Computed properties of Ag2ZnTiTe4 (I-4)

Ag2ZnTiTe4 was built from Ag2ZnSnTe4 (I-4; itself a constructed crystal) by replacing Sn by Ti.

Method
The DFT code relaxed the cell in r2SCAN, with the DFT code's soft PAW datasets, plane waves to 500 eV, Gaussian smearing of 0.1 eV. A copy was also relaxed with the hybrid HSE06 and PBEsol.

Computing times, on virtual CPUs of a shared AMD EPYC server
Method | k-points | One run
r2SCAN | 8×8×8 | 4.3 min on 1 CPU
PBEsol | 8×8×8 | 2.4 min on 1 CPU
r2SCAN+SOC | 8×8×8 | 3.1 min on 4 CPUs
HSE06 | 8×8×8 | 74 s on 16 CPUs
One run is the wall time to compute the 8-atom cell from scratch, at fixed geometry with those k-points, plus any analysis of its bands, orbitals and charges, which differs between methods.

Spin-orbit coupling is left out of the properties listed below, though the crystal holds Te.

Structure
The crystal is tetragonal (I-4). Its primitive cell in fractional coordinates:
a, b, c = 7.592, 7.592, 7.592 Å; α, β, γ = 130.61°, 130.61°, 72.43°
Zn 0.5 0.5 0
Ag 0 0 0
Ag 0.25 0.75 0.5
Ti 0.75 0.25 0.5
Te 0.1229 0.6027 0.9767
Te 0.3973 0.374 0.5202
Te 0.626 0.1462 0.0233
Te 0.8538 0.8771 0.4798

Properties
Property | Method and value
Band gap (eV) | r2SCAN gives 0.70, HSE06 gives 1.24, PBEsol gives 0.42
Formation energy (eV/atom) | r2SCAN gives −0.409, HSE06 gives −0.448, PBEsol gives −0.249
Volume per atom (Å³) | r2SCAN gives 30.81, HSE06 gives 31.11, PBEsol gives 29.67
Bulk modulus (GPa) | PBEsol gives 50
Harmonic-mean electron mass (m_e) | r2SCAN gives 0.645, HSE06 gives 0.591, PBEsol gives 0.591
Harmonic-mean hole mass (m_e) | r2SCAN gives 0.49, HSE06 gives 0.49, PBEsol gives 0.43

In r2SCAN the gap is indirect; the valence edge is mainly Te p; the conduction edge is mainly Ti d.

Stability
At 0 K, r2SCAN finds no imaginary vibration at the zone centre.